Relaxed point defects in La4PoTe5 (Pmc21)

Each is one defect in a periodic cell, named by the atoms that it adds and removes. Nearby atoms may have rearranged, and its site needn't be the most stable one. Unless it was free, the lattice is the bulk crystal's, which may come from another functional.

One Te vacancy (La24Po6Te29, charge +2), relaxed in r2SCAN+rVV10:
59
Lattice="0 12.1591 0 0 0 12.5059 13.6481 0 0" pbc="T T T"
La 6.809 5.293 0.131
La 11.396 5.292 0.132
La 2.277 5.183 0.26
Po 0.075 7.607 0.491
Po 4.473 7.605 0.489
Po 9.102 7.607 0.557
Te 6.82 2.363 1.499
Te 11.387 2.358 1.494
Te 2.28 2.279 1.575
La 6.84 9.176 2.436
La 11.364 9.179 2.435
La 2.276 9.271 2.412
Te 9.094 11.601 2.832
Te 4.586 11.605 2.86
Te 13.606 11.606 2.863
Te 2.275 5.417 3.369
Te 6.803 5.475 3.405
Te 11.399 5.474 3.407
La 4.579 3.023 3.841
La 13.626 3.022 3.839
La 9.104 3.062 3.797
Te 0.005 8.422 4.685
Te 4.551 8.421 4.681
Te 9.103 8.429 4.72
Te 2.277 1.411 5.68
Te 6.804 1.51 5.699
Te 11.401 1.509 5.701
La 9.105 11.41 6.045
La 0.011 11.33 6.102
La 4.552 11.331 6.1
La 2.274 6.779 6.156
La 6.82 6.88 6.398
La 11.381 6.879 6.399
Po 9.105 4.549 6.845
Po 0.054 4.564 6.941
Po 4.5 4.565 6.943
Te 6.865 9.829 7.711
Te 11.338 9.833 7.71
Te 2.278 9.468 7.923
La 2.274 2.728 8.67
La 6.847 2.936 8.708
La 11.356 2.929 8.708
Te 4.602 0.485 9.121
Te 13.603 0.48 9.12
Te 9.101 0.555 9.103
Te 6.791 6.762 9.671
Te 11.434 6.764 9.675
La 9.107 9.139 10.037
La 4.726 9.327 10.1
La 13.485 9.329 10.103
Te 0.095 3.786 10.93
Te 4.457 3.787 10.924
Te 9.102 3.775 10.964
Te 2.285 10.698 11.92
Te 6.873 10.696 11.985
Te 11.333 10.701 11.983
La 9.097 0.839 12.347
La 0.005 0.813 12.372
La 4.554 0.816 12.373

One Po vacancy (La24Po5Te30, charge +2), relaxed in r2SCAN+rVV10:
59
Lattice="0 12.1591 0 0 0 12.5059 13.6481 0 0" pbc="T T T"
La 2.369 5.179 0.091
La 11.272 5.181 0.098
La 6.822 5.285 0.155
Po 4.514 7.603 0.58
Po 9.123 7.608 0.581
Te 2.289 2.302 1.508
Te 6.822 2.328 1.496
Te 11.357 2.303 1.51
La 6.82 9.139 2.472
La 2.37 9.271 2.54
La 11.27 9.274 2.54
Te 13.64 11.586 2.838
Te 4.576 11.584 2.856
Te 9.056 11.585 2.857
Te 2.207 5.572 3.294
Te 11.434 5.569 3.299
Te 6.822 5.496 3.406
La 0.001 3.086 3.772
La 4.544 3.088 3.79
La 9.102 3.091 3.792
Te 13.645 8.447 4.671
Te 4.558 8.444 4.771
Te 9.087 8.446 4.772
Te 2.275 1.535 5.654
Te 11.369 1.534 5.654
Te 6.82 1.557 5.657
La 0.001 11.429 6.064
La 4.571 11.423 6.1
La 9.077 11.423 6.102
La 2.249 6.887 6.398
La 6.82 6.89 6.435
La 11.384 6.886 6.399
Po 4.521 4.574 6.844
Po 9.123 4.574 6.848
Po 13.644 4.552 6.826
Te 2.28 9.842 7.707
Te 11.365 9.842 7.707
Te 6.821 9.838 7.771
La 2.263 2.939 8.684
La 6.821 2.93 8.675
La 11.379 2.934 8.682
Te 4.52 0.535 9.121
Te 9.13 0.533 9.122
Te -0.001 0.557 9.116
Te 6.83 6.706 9.681
Te 2.19 6.756 9.738
Te 11.473 6.764 9.747
La 0.001 9.243 9.91
La 4.545 9.114 10.048
La 9.104 9.117 10.048
Te 4.565 3.694 10.968
Te 9.077 3.697 10.965
Te 13.641 3.735 11.012
Te 2.195 10.524 11.99
Te 11.454 10.522 11.992
Te 6.825 10.613 11.953
La 4.545 0.72 12.35
La 9.1 0.722 12.352
La 13.643 0.756 12.359

One La vacancy (La23Po6Te30, charge -3), relaxed in r2SCAN+rVV10:
59
Lattice="0 12.1591 0 0 0 12.5059 13.6481 0 0" pbc="T T T"
La 2.276 5.227 0.052
La 6.817 5.252 0.131
La 11.382 5.252 0.134
Po 0 7.615 0.568
Po 4.544 7.617 0.57
Po 9.096 7.611 0.568
Te 2.277 2.329 1.488
Te 6.84 2.328 1.534
Te 11.365 2.325 1.527
La 2.269 9.172 2.47
La 6.824 9.159 2.48
La 11.377 9.158 2.483
Te 4.564 11.558 2.816
Te 13.618 11.569 2.813
Te 9.092 11.582 2.853
Te 2.275 5.479 3.378
Te 6.83 5.458 3.388
Te 11.359 5.461 3.388
La 9.101 3.045 3.805
La 0.026 3.06 3.833
La 4.522 3.057 3.833
Te 9.098 8.408 4.753
Te 0.019 8.452 4.772
Te 4.533 8.454 4.762
Te 2.272 1.501 5.616
Te 6.831 1.511 5.661
Te 11.366 1.512 5.662
La 0.023 11.442 6.101
La 4.53 11.443 6.102
La 9.099 11.381 6.076
La 6.788 6.818 6.411
La 11.401 6.82 6.412
La 2.272 6.808 6.459
Po 0.027 4.532 6.885
Po 4.52 4.53 6.887
Po 9.1 4.516 6.872
Te 2.273 9.844 7.714
Te 6.848 9.79 7.693
Te 11.343 9.791 7.69
La 6.738 2.901 8.702
La 11.46 2.899 8.707
Te 9.098 0.539 9.099
Te 4.651 0.434 9.153
Te 13.555 0.43 9.152
Te 6.849 6.775 9.684
Te 11.359 6.774 9.689
Te 2.284 6.877 9.729
La 4.565 9.227 10.031
La 9.1 9.167 10.03
La 13.635 9.223 10.031
Te 9.097 3.713 10.957
Te 4.585 3.752 10.961
Te 13.609 3.753 10.973
Te 6.852 10.646 11.995
Te 11.352 10.645 11.998
Te 2.277 10.675 11.974
La 0.005 0.813 12.287
La 4.547 0.816 12.292
La 9.096 0.772 12.347

One interstitial Te atom (La24Po6Te31, charge -2), relaxed in r2SCAN+rVV10:
61
Lattice="0 12.1591 0 0 0 12.5059 13.6481 0 0" pbc="T T T"
La 2.278 5.242 0.158
La 6.854 5.213 0.205
La 11.34 5.222 0.202
Po 4.613 7.545 0.587
Po 13.58 7.541 0.585
Po 9.089 7.571 0.643
Te 11.351 2.295 1.45
Te 2.277 2.297 1.493
Te 6.85 2.281 1.457
La 2.268 9.177 2.137
La 11.336 9.293 2.446
La 6.855 9.296 2.451
Te 4.686 11.654 2.774
Te 13.488 11.651 2.77
Te 9.096 11.66 2.868
Te 2.28 5.465 3.387
Te 6.887 5.271 3.454
Te 11.32 5.272 3.461
La 9.099 2.902 3.76
La 4.551 2.964 3.807
La 13.644 2.967 3.806
Te 4.957 8.3 4.698
Te 13.245 8.304 4.69
Te 9.1 8.426 4.71
Te 2.28 10.122 4.89
Te 6.841 1.489 5.719
Te 11.363 1.488 5.724
Te 2.276 1.584 5.75
La 9.101 11.356 6.119
La 4.63 11.382 6.209
La 13.576 11.382 6.201
La 2.276 7.155 6.252
La 6.915 6.808 6.467
La 11.288 6.812 6.464
Po 9.102 4.437 6.814
Po 0.031 4.616 6.808
Po 4.52 4.615 6.803
Te 11.313 9.777 7.846
Te 6.89 9.772 7.853
Te 2.272 9.892 8.102
La 6.803 3.019 8.725
La 11.397 3.019 8.73
La 2.276 3.071 8.712
Te 4.575 0.64 9.118
Te 9.099 0.626 9.075
Te 13.623 0.64 9.113
Te 2.283 6.616 9.613
Te 6.855 6.603 9.704
Te 11.345 6.602 9.703
La 4.566 9.009 10.09
La 9.1 9.028 10.11
La 13.632 9.005 10.087
Te 4.554 3.721 11.037
Te 9.091 3.701 11.003
Te 13.64 3.72 11.044
Te 2.277 10.681 11.843
Te 6.844 10.617 11.898
Te 11.362 10.618 11.889
La 4.562 0.743 12.342
La 9.097 0.741 12.296
La 13.632 0.742 12.339

One interstitial La atom (La25Po6Te30, charge +3), loosely relaxed in r2SCAN+rVV10:
61
Lattice="0 12.1591 0 0 0 12.5059 13.6481 0 0" pbc="T T T"
La 2.354 5.232 0.056
La 11.289 5.23 0.062
La 6.823 5.297 0.152
Po 4.527 7.638 0.59
Po 9.109 7.634 0.589
Po 13.639 7.615 0.63
Te 6.825 2.318 1.382
Te 2.292 2.317 1.456
Te 11.356 2.314 1.455
La 6.823 9.202 2.433
La 2.385 9.416 2.409
La 11.251 9.421 2.406
Te 4.611 11.656 2.845
Te 9.017 11.662 2.845
Te 13.641 11.627 2.862
Te 2.778 5.321 3.391
Te 10.871 5.309 3.396
Te 6.823 5.376 3.419
La 13.646 6.2 3.462
La 13.644 2.608 3.739
La 4.685 2.841 3.77
La 8.951 2.841 3.773
Te 4.548 8.445 4.709
Te 9.098 8.443 4.709
Te 13.642 8.716 4.918
Te 2.317 1.516 5.699
Te 11.328 1.516 5.7
Te 6.82 1.446 5.765
La 4.56 11.355 6.121
La 9.094 11.355 6.118
La 0.001 11.564 6.258
La 6.82 6.874 6.395
La 2.409 6.95 6.54
La 11.229 6.951 6.544
Po -0.001 4.645 6.572
Po 4.57 4.527 6.8
Po 9.079 4.528 6.8
Te 6.826 9.818 7.769
Te 2.269 9.876 7.814
Te 11.374 9.877 7.815
La 2.295 3.013 8.68
La 6.826 2.971 8.709
La 11.353 3.019 8.681
Te 4.532 0.588 9.076
Te 9.118 0.588 9.074
Te 0.003 0.655 9.131
Te 2.255 6.697 9.675
Te 6.826 6.694 9.656
Te 11.401 6.696 9.677
La 13.644 9.14 10.038
La 4.575 9.122 10.071
La 9.071 9.122 10.073
Te 4.574 3.732 10.951
Te 9.069 3.735 10.953
Te 13.643 3.776 10.95
Te 6.825 10.645 11.926
Te 2.246 10.652 11.906
Te 11.402 10.656 11.904
La 4.546 0.763 12.27
La 9.097 0.765 12.268
La 13.647 0.805 12.307

Te in place of one La atom (La23Po6Te31, charge -1), loosely relaxed in r2SCAN+rVV10:
60
Lattice="0 12.1591 0 0 0 12.5059 13.6481 0 0" pbc="T T T"
La 11.451 5.283 0.13
La 6.707 5.239 0.191
Po 4.553 7.724 0.535
Po 0.044 7.571 0.592
Po 9.068 7.567 0.561
Te 3.293 4.946 0.944
Te 2.226 2.228 1.526
Te 6.807 2.301 1.502
Te 11.33 2.323 1.464
La 2.224 9.2 2.411
La 11.385 9.167 2.383
La 6.845 9.179 2.484
Te 4.544 11.567 2.824
Te 9.104 11.588 2.837
Te 13.644 11.632 2.8
Te 11.35 5.445 3.408
Te 6.843 5.49 3.431
Te 2.108 5.423 3.558
La 4.52 3.131 3.734
La 13.582 2.975 3.763
La 9.082 3.051 3.773
Te 4.515 8.434 4.733
Te 9.101 8.445 4.739
Te 13.643 8.467 4.736
Te 2.258 1.541 5.673
Te 6.802 1.542 5.658
Te 11.336 1.533 5.692
La 4.529 11.43 6.056
La 9.086 11.409 6.083
La 13.629 11.422 6.068
La 6.802 6.89 6.415
La 11.366 6.894 6.39
La 2.267 6.968 6.51
Po -0.001 4.576 6.774
Po 4.534 4.563 6.827
Po 9.092 4.56 6.82
Te 6.803 9.844 7.734
Te 11.363 9.832 7.742
Te 2.247 9.919 7.741
La 2.211 3.034 8.724
La 6.823 2.998 8.695
La 11.379 3.018 8.751
Te 13.618 0.58 9.05
Te 4.543 0.606 9.081
Te 9.077 0.587 9.09
Te 11.356 6.69 9.639
Te 2.291 6.7 9.663
Te 6.791 6.706 9.665
La 4.497 9.126 9.965
La 9.08 9.103 10.031
La 0.002 9.064 10.069
Te 4.482 3.652 10.948
Te 0.015 3.749 10.991
Te 9.06 3.741 11.007
Te 6.794 10.597 11.923
Te 11.334 10.65 11.894
Te 2.247 10.67 11.904
La 13.581 0.794 12.248
La 4.546 0.721 12.321
La 9.067 0.759 12.321

Po in place of one La atom (La23Po7Te30, charge +1), relaxed in r2SCAN+rVV10:
60
Lattice="0 12.1591 0 0 0 12.5059 13.6481 0 0" pbc="T T T"
La 6.786 5.233 0.128
La 11.407 5.234 0.13
Po 2.257 5.42 0.271
Po 0.033 7.642 0.51
Po 4.503 7.633 0.515
Po 9.092 7.55 0.591
Te 6.838 2.303 1.488
Te 11.362 2.305 1.492
Te 2.266 2.385 1.475
La 6.843 9.159 2.498
La 11.345 9.156 2.503
La 2.273 9.27 2.473
Te 4.551 11.609 2.85
Te 9.093 11.561 2.849
Te 13.623 11.613 2.849
Te 2.274 5.466 3.398
Te 6.788 5.472 3.388
Te 11.392 5.476 3.385
La 4.556 3.023 3.777
La 13.635 3.033 3.779
La 9.095 3.066 3.777
Te 0.015 8.449 4.744
Te 4.53 8.453 4.744
Te 9.093 8.432 4.763
Te 2.27 1.51 5.666
Te 6.826 1.543 5.687
Te 11.363 1.541 5.686
La 4.568 11.417 6.093
La 9.095 11.414 6.099
La 13.63 11.416 6.088
La 2.269 6.9 6.435
La 6.803 6.878 6.405
La 11.377 6.874 6.404
Po 0.028 4.558 6.826
Po 4.514 4.556 6.826
Po 9.095 4.555 6.818
Te 11.357 9.824 7.748
Te 2.268 9.844 7.753
Te 6.834 9.825 7.754
La 2.271 2.926 8.7
La 6.822 3.003 8.707
La 11.361 2.99 8.709
Te 4.586 0.575 9.111
Te 9.093 0.571 9.117
Te 13.607 0.573 9.116
Te 6.803 6.668 9.654
Te 11.41 6.669 9.655
Te 2.275 6.753 9.781
La -0.001 9.154 10.005
La 4.545 9.154 10.009
La 9.098 9.06 10.054
Te 0.121 3.712 11.005
Te 4.425 3.712 11.013
Te 9.096 3.704 11.001
Te 2.278 10.672 11.929
Te 6.799 10.566 11.969
Te 11.397 10.562 11.973
La 0.001 0.744 12.35
La 9.101 0.725 12.344
La 4.547 0.754 12.352

Po in place of one La atom (La23Po7Te30, charge -1), loosely relaxed in r2SCAN+rVV10:
60
Lattice="0 12.1591 0 0 0 12.5059 13.6481 0 0" pbc="T T T"
La 2.274 5.28 0.084
La 6.861 5.287 0.162
La 11.348 5.278 0.166
Po 4.567 7.597 0.555
Po 13.624 7.595 0.557
Po 9.098 7.65 0.55
Te 6.808 2.337 1.514
Te 11.397 2.333 1.507
Te 2.269 2.379 1.521
La 2.27 9.134 2.446
La 6.825 9.182 2.46
La 11.37 9.179 2.463
Te 4.539 11.554 2.768
Te 9.089 11.6 2.845
Te 13.637 11.556 2.763
Te 2.272 5.525 3.363
Te 6.855 5.498 3.388
Te 11.33 5.501 3.39
La 9.103 3.043 3.777
La 0.013 3.114 3.837
La 4.537 3.116 3.835
Te 0.008 8.434 4.723
Te 4.541 8.43 4.716
Te 9.097 8.466 4.768
Te 2.273 1.507 5.606
Te 6.808 1.531 5.66
Te 11.385 1.531 5.658
La 0.046 11.411 5.962
La 4.51 11.401 5.963
La 9.1 11.437 6.075
La 2.272 6.817 6.431
La 6.786 6.886 6.402
La 11.405 6.887 6.404
Po 9.097 4.573 6.809
Po 0.014 4.56 6.88
Po 4.532 4.558 6.881
Te 2.268 9.839 7.685
Te 6.797 9.881 7.716
Te 11.401 9.879 7.711
La 6.818 3.034 8.657
La 11.378 3.033 8.657
Te 4.705 0.385 9.085
Te 13.496 0.384 9.094
Te 9.097 0.599 9.09
Po 2.282 1.994 9.688
Te 2.285 6.81 9.71
Te 6.87 6.763 9.66
Te 11.331 6.757 9.669
La 0.004 9.136 10.034
La 4.538 9.144 10.035
La 9.095 9.191 10.024
Te 4.637 3.774 10.949
Te 13.563 3.779 10.937
Te 9.099 3.734 10.967
Te 2.271 10.602 11.954
Te 6.823 10.677 11.957
Te 11.369 10.666 11.953
La 0.072 0.803 12.306
La 4.473 0.805 12.321
La 9.097 0.787 12.353

La in place of one Te atom (La25Po6Te29, charge +1), loosely relaxed in r2SCAN+rVV10:
60
Lattice="0 12.1591 0 0 0 12.5059 13.6481 0 0" pbc="T T T"
La 2.28 5.292 0.183
La 6.812 5.325 0.161
La 11.392 5.338 0.154
Po 0.128 7.831 0.492
Po 4.443 7.804 0.519
Po 9.097 7.635 0.567
Te 2.269 2.343 1.542
Te 6.873 2.389 1.563
Te 11.312 2.407 1.56
La 6.814 9.211 2.469
La 11.376 9.208 2.463
La 2.272 9.098 2.694
Te 0.052 11.557 2.843
Te 9.101 11.612 2.821
Te 4.485 11.565 2.861
Te 2.271 5.529 3.415
Te 6.783 5.53 3.387
Te 11.425 5.538 3.382
La 0.016 3.086 3.839
La 4.531 3.083 3.835
La 9.095 3.104 3.833
Te 9.098 8.447 4.69
Te 4.572 8.432 4.813
Te 13.632 8.439 4.812
Te 2.273 1.517 5.728
Te 6.782 1.531 5.699
Te 11.406 1.529 5.693
La 9.092 11.441 6.005
La 0.005 11.415 6.103
La 4.539 11.404 6.114
La 6.864 6.839 6.373
La 11.324 6.844 6.364
La 2.274 6.837 6.461
Po 9.097 4.494 6.844
Po 4.551 4.543 6.905
Po 0.002 4.551 6.905
Te 6.905 9.819 7.663
Te 11.281 9.831 7.654
Te 2.254 9.787 7.772
La 2.28 2.903 8.75
La 6.846 2.931 8.754
La 11.352 2.952 8.751
Te 9.103 0.557 9.088
Te 0.093 0.429 9.282
Te 4.449 0.417 9.272
Te 6.984 6.576 9.62
Te 11.188 6.585 9.613
Te 2.289 6.843 9.763
La 13.287 8.873 9.837
La 4.927 8.872 9.895
La 9.103 9.191 10.05
La 2.271 10.639 10.88
Te 0.003 3.773 10.98
Te 4.551 3.754 10.996
Te 9.1 3.684 11.054
Te 6.822 10.647 11.921
Te 11.39 10.648 11.915
La 9.098 0.732 12.348
La 4.664 0.877 12.485
La 13.514 0.913 12.491

La in place of one Te atom (La25Po6Te29, charge +3), loosely relaxed in r2SCAN+rVV10:
60
Lattice="0 12.1591 0 0 0 12.5059 13.6481 0 0" pbc="T T T"
La 6.787 5.349 0.125
La 11.446 5.322 0.143
La 2.3 5.054 0.434
Po 0.216 7.584 0.402
Po 4.404 7.605 0.472
Po 9.123 7.598 0.549
Te 6.793 2.436 1.468
Te 11.378 2.415 1.482
Te 2.289 2.15 1.632
La 6.873 9.209 2.413
La 11.334 9.212 2.416
La 2.292 9.415 2.377
Te 9.094 11.66 2.83
Te 4.675 11.658 2.861
Te 13.533 11.651 2.863
Te 2.261 5.249 3.439
Te 6.777 5.487 3.416
Te 11.432 5.486 3.406
La 13.612 2.97 3.819
La 9.096 3.105 3.783
La 4.583 2.998 3.858
Te 0.004 8.471 4.605
Te 4.567 8.474 4.614
Te 9.103 8.449 4.708
Te 2.276 1.286 5.656
Te 11.396 1.55 5.717
Te 6.803 1.568 5.73
La 2.29 6.866 5.982
La 9.097 11.443 6.029
La 4.644 11.34 6.079
La 13.561 11.334 6.081
La 6.796 6.902 6.387
La 11.422 6.893 6.365
Po 9.113 4.611 6.84
Po 0.153 4.569 6.962
Po 4.375 4.626 7.042
Te 6.91 9.823 7.726
Te 11.293 9.815 7.713
Te 2.264 9.136 8.174
La 2.315 2.403 8.633
La 6.872 3.021 8.723
La 11.356 3.004 8.721
Te 4.724 0.438 9.124
Te 13.509 0.461 9.11
Te 9.105 0.633 9.091
La 1.925 6.067 9.475
Te 11.636 6.738 9.649
Te 6.754 6.767 9.668
La 9.114 9.14 10.059
La 4.801 9.386 10.17
La 13.418 9.467 10.17
Te 4.336 3.864 10.866
Te 0.18 3.747 10.958
Te 9.114 3.872 10.96
Te 2.288 10.788 11.902
Te 6.932 10.744 12.007
Te 11.255 10.75 12.02
La 9.091 0.931 12.329
La 13.627 0.824 12.409
La 4.569 0.851 12.38

La in place of one Te atom (La25Po6Te29, charge +5), relaxed in r2SCAN+rVV10:
60
Lattice="0 12.1591 0 0 0 12.5059 13.6481 0 0" pbc="T T T"
La 0.013 0.78 0.001
La 6.862 5.329 0.116
La 11.41 5.286 0.206
Po 0.229 7.557 0.287
La 2.44 5.077 0.362
Po 4.496 7.598 0.508
Po 9.165 7.625 0.531
Te 6.822 2.422 1.504
Te 11.382 2.374 1.514
Te 2.327 2.192 1.622
La 6.89 9.199 2.414
La 2.338 9.351 2.382
La 11.37 9.191 2.458
Te 4.656 11.639 2.847
Te 9.103 11.633 2.836
Te 13.589 11.619 2.902
Te 2.234 5.331 3.353
Te 6.819 5.508 3.397
Te 11.485 5.503 3.395
La 13.639 2.951 3.802
La 9.115 3.114 3.807
La 4.62 3.026 3.852
Te 0.094 8.436 4.641
Te 9.123 8.448 4.7
Te 4.598 8.487 4.667
Te 2.285 1.37 5.662
Te 11.418 1.519 5.689
Te 6.845 1.559 5.7
La 2.433 6.75 5.982
La 4.648 11.395 6.049
La 9.099 11.43 6.022
La 13.629 11.332 6.089
La 11.406 6.929 6.285
La 6.861 6.892 6.392
Po 0.118 4.563 6.943
Po 9.172 4.593 6.856
Po 4.531 4.565 6.974
Te 6.86 9.832 7.695
Te 11.308 9.844 7.683
Te 2.119 9.005 8.191
La 2.421 2.579 8.632
La 6.906 2.94 8.698
La 11.329 2.857 8.67
Te 4.638 0.393 9.108
Te 9.098 0.544 9.12
Te 13.627 0.547 9.096
La 0.732 6.308 9.609
Te 6.841 6.784 9.671
Te 11.42 6.865 9.665
La 9.044 9.249 10.04
La 4.758 9.29 10.135
La 13.358 9.738 10.174
Te 4.49 3.812 10.863
Te 9.185 3.833 10.938
Te 0.157 3.655 11.024
Te 2.307 10.766 11.926
Te 6.884 10.722 11.998
Te 11.235 10.768 12.102
La 4.596 0.838 12.365
La 9.063 0.921 12.367

La in place of one Te atom (La25Po6Te29, charge -1), relaxed in r2SCAN+rVV10:
60
Lattice="0 12.1591 0 0 0 12.5059 13.6481 0 0" pbc="T T T"
La 6.78 5.339 0.122
La 11.43 5.349 0.115
La 2.282 5.324 0.175
Po 0.104 7.841 0.504
Po 4.474 7.809 0.496
Po 9.104 7.618 0.556
Te 2.272 2.344 1.51
Te 6.825 2.396 1.524
Te 11.365 2.395 1.505
La 6.817 9.208 2.467
La 11.369 9.21 2.462
La 2.293 9.112 2.666
Te 0.048 11.558 2.824
Te 4.512 11.556 2.846
Te 9.099 11.634 2.801
Te 2.276 5.54 3.405
Te 6.791 5.52 3.372
Te 11.42 5.525 3.363
La 0.023 3.082 3.8
La 4.524 3.094 3.804
La 9.099 3.087 3.775
Te 9.103 8.441 4.674
Te 4.577 8.427 4.789
Te 13.638 8.435 4.783
Te 2.28 1.506 5.675
Te 11.423 1.542 5.675
Te 6.791 1.561 5.675
La 9.094 11.469 5.967
La 0.019 11.402 6.075
La 4.562 11.408 6.081
La 6.847 6.847 6.376
La 11.358 6.85 6.366
La 2.282 6.897 6.5
Po 9.106 4.508 6.81
Po 4.52 4.55 6.901
Po 0.033 4.552 6.893
Te 6.953 9.831 7.617
Te 11.259 9.84 7.6
Te 2.292 9.828 7.754
La 2.278 2.818 8.723
La 6.835 2.973 8.737
La 11.363 2.982 8.734
Te 9.102 0.597 9.053
Te 0.072 0.397 9.237
Te 4.485 0.394 9.244
Te 6.949 6.618 9.604
Te 11.238 6.621 9.598
Te 2.267 7.038 9.822
La 4.94 9.09 9.873
La 13.232 9.095 9.887
La 9.098 9.177 10.029
Te 0.037 3.74 10.959
Te 4.515 3.73 10.961
Te 9.111 3.734 11.026
La 2.193 10.405 10.95
Te 6.891 10.665 11.938
Te 11.278 10.684 11.948
La 9.076 0.793 12.319
La 4.621 0.787 12.427
La 13.56 0.802 12.425

La in place of one Te atom (La25Po6Te29, charge +4, atomic moments summing to 0.5 μB), relaxed in r2SCAN+rVV10:
60
Lattice="0 12.1591 0 0 0 12.5059 13.6481 0 0" pbc="T T T"
La 6.848 5.318 0.117
La 11.421 5.281 0.18
Po 0.213 7.554 0.349
La 2.398 5.082 0.371
Po 4.486 7.599 0.495
Po 9.15 7.616 0.539
Te 6.819 2.408 1.499
Te 11.386 2.368 1.517
Te 2.316 2.188 1.618
La 6.884 9.211 2.416
La 11.368 9.198 2.445
La 2.33 9.342 2.386
Te 9.1 11.641 2.838
Te 4.641 11.648 2.859
Te 13.598 11.613 2.895
Te 2.258 5.325 3.366
Te 6.814 5.493 3.401
Te 11.451 5.483 3.391
La 13.639 2.955 3.807
La 9.109 3.089 3.807
La 4.61 3.013 3.855
Te 0.068 8.434 4.638
Te 9.123 8.441 4.702
Te 4.604 8.47 4.655
Te 2.284 1.376 5.671
Te 6.826 1.547 5.709
Te 11.42 1.518 5.699
La 2.395 6.771 5.989
La 9.105 11.429 6.026
La 13.644 11.323 6.109
La 4.617 11.366 6.077
La 11.41 6.904 6.316
La 6.856 6.888 6.394
Po 9.147 4.576 6.848
Po 0.101 4.559 6.922
Po 4.514 4.587 6.976
Te 6.876 9.834 7.698
Te 11.312 9.837 7.685
Te 2.187 9.155 8.101
La 2.347 2.649 8.646
La 6.887 2.949 8.699
La 11.348 2.892 8.685
Te 4.617 0.44 9.11
Te 13.621 0.539 9.104
Te 9.1 0.557 9.117
La 0.921 6.357 9.576
Te 6.841 6.787 9.673
Te 11.483 6.81 9.659
La 9.085 9.215 10.046
La 4.768 9.323 10.126
La 13.4 9.634 10.176
Te 4.468 3.824 10.877
Te 9.157 3.816 10.946
Te 0.143 3.669 11.019
Te 2.318 10.752 11.932
Te 6.897 10.727 11.991
Te 11.241 10.764 12.086
La 4.586 0.839 12.36
La 9.076 0.91 12.362
La 0.003 0.772 12.464

La in place of one Po atom (La25Po5Te30, charge +3), loosely relaxed in r2SCAN+rVV10:
60
Lattice="0 12.1591 0 0 0 12.5059 13.6481 0 0" pbc="T T T"
La 6.817 5.281 0.171
La 2.356 5.044 0.276
La 11.268 5.062 0.262
Po 4.443 7.57 0.576
Po 9.166 7.578 0.577
Te 6.825 2.323 1.521
Te 2.282 2.194 1.617
Te 11.359 2.204 1.61
La 6.813 9.077 2.47
La 2.38 9.148 2.64
La 11.251 9.161 2.631
Te 13.64 11.445 2.794
Te 4.585 11.523 2.834
Te 9.043 11.527 2.836
Te 2.226 5.51 3.415
Te 6.819 5.489 3.426
Te 11.425 5.531 3.393
La 4.559 3.098 3.843
La 9.087 3.096 3.838
La 0.001 3.092 3.871
Te 4.598 8.403 4.792
Te 9.045 8.407 4.789
Te 13.641 8.404 4.762
Te 2.287 1.53 5.673
Te 11.354 1.529 5.673
Te 6.819 1.602 5.677
La 0.001 11.44 5.992
La 4.631 11.436 6.039
La 9.01 11.436 6.038
La 2.272 6.857 6.408
La 11.363 6.854 6.409
La 6.821 6.881 6.491
Po 4.534 4.573 6.922
Po 9.109 4.572 6.92
Po 13.642 4.57 6.925
Te 2.416 9.861 7.576
Te 11.218 9.857 7.566
Te 6.82 9.844 7.774
La 2.292 2.922 8.704
La 6.818 2.891 8.734
La 11.347 2.917 8.7
Te 4.513 0.509 9.146
Te 9.128 0.508 9.146
Te 13.641 0.662 9.084
La 13.634 9.635 9.437
Te 6.827 6.738 9.73
Te 2.122 6.876 9.828
Te 11.557 6.89 9.855
La 4.563 9.163 10.047
La 9.098 9.158 10.046
Te 4.547 3.699 10.997
Te 9.09 3.698 10.988
Te 13.643 3.798 11.063
La 0.065 7.915 11.995
Te 2.125 10.493 11.975
Te 11.537 10.47 11.99
Te 6.824 10.598 11.978
La 4.558 0.722 12.377
La 9.09 0.716 12.378
La 13.641 0.783 12.392

La in place of one Po atom (La25Po5Te30, charge +5), loosely relaxed in r2SCAN+rVV10:
60
Lattice="0 12.1591 0 0 0 12.5059 13.6481 0 0" pbc="T T T"
La 6.833 5.385 0.143
Po 4.384 7.615 0.652
Po 9.309 7.625 0.679
Te 6.816 2.415 1.404
Te 11.298 2.239 1.494
Te 2.357 2.261 1.49
La 13.589 6.916 2.183
La 6.826 9.072 2.485
La 2.544 9.711 2.554
La 11.101 9.792 2.567
Te 0.028 11.712 2.89
Te 4.805 11.713 2.888
Te 8.795 11.733 2.896
Te 2.224 5.391 3.336
Te 11.397 5.321 3.375
Te 6.83 5.496 3.396
La 0.004 2.831 3.792
La 4.625 2.992 3.788
La 9.007 2.977 3.789
Te 4.51 8.418 4.74
Te 9.154 8.422 4.734
Te 13.632 8.562 4.695
Te 2.336 1.495 5.665
Te 6.813 1.51 5.69
Te 11.312 1.475 5.652
La 4.596 11.364 6.151
La 9.051 11.363 6.159
La 0.005 11.513 6.189
La 6.825 6.89 6.417
La 2.264 6.874 6.461
La 11.371 6.874 6.478
Po 13.645 4.52 6.776
Po 4.528 4.57 6.802
Po 9.12 4.565 6.809
Te 2.258 9.823 7.729
Te 11.39 9.827 7.737
Te 6.824 9.806 7.795
La 6.819 2.877 8.602
La 2.276 2.942 8.661
La 11.371 2.926 8.655
Te 4.509 0.502 9.114
Te 9.139 0.5 9.117
Te 0.007 0.581 9.152
Te 2.198 6.711 9.723
Te 6.834 6.722 9.687
Te 11.469 6.72 9.75
La 0.003 9.205 9.927
La 4.548 9.092 10.068
La 9.111 9.092 10.078
Te 4.673 3.661 10.881
Te 8.978 3.664 10.876
Te 13.645 3.772 11.039
Te 2.184 10.54 11.98
Te 6.827 10.545 11.979
Te 11.475 10.556 11.981
La 4.586 0.712 12.293
La 9.054 0.719 12.296
La 0.009 0.791 12.35
La 2.53 5.056 12.448
La 11.117 5.035 12.46
